Relaxed crystal structures

Pd5Ga2 (Pnma), relaxed in r2SCAN:
{"group": "Pnma", "cell": {"a": 5.459, "b": 4.078, "c": 18.442}, "sites": [["Pd", "4c", 0.0334, 0.25, 0.0874], ["Pd", "4c", 0.0356, 0.25, 0.3815], ["Pd", "4c", 0.1421, 0.25, 0.2332], ["Pd", "4c", 0.1627, 0.25, 0.8201], ["Pd", "4c", 0.1687, 0.25, 0.5307], ["Ga", "4c", 0.1653, 0.25, 0.6763], ["Ga", "4c", 0.2034, 0.25, 0.9561]]}

PdGa (P213), relaxed in LDA:
{"group": "P2_13", "cell": {"a": 4.833}, "sites": [["Pd", "4a", 0.3575, 0.3575, 0.3575], ["Ga", "4a", 0.657, 0.657, 0.657]]}

PdCu (I41/amd), relaxed in r2SCAN:
{"group": "I4_1/amd", "origin": 1, "cell": {"a": 3.718, "c": 7.707}, "sites": [["Pd", "4a", 0, 0, 0], ["Cu", "4b", 0, 0, 0.5]]}

PdCu3 (R-3m), relaxed in r2SCAN:
{"group": "R-3m", "cell": {"a": 2.634, "c": 24.934}, "sites": [["Pd", "3a", 0, 0, 0], ["Cu", "3b", 0, 0, 0.5], ["Cu", "6c", 0, 0, 0.2466]]}
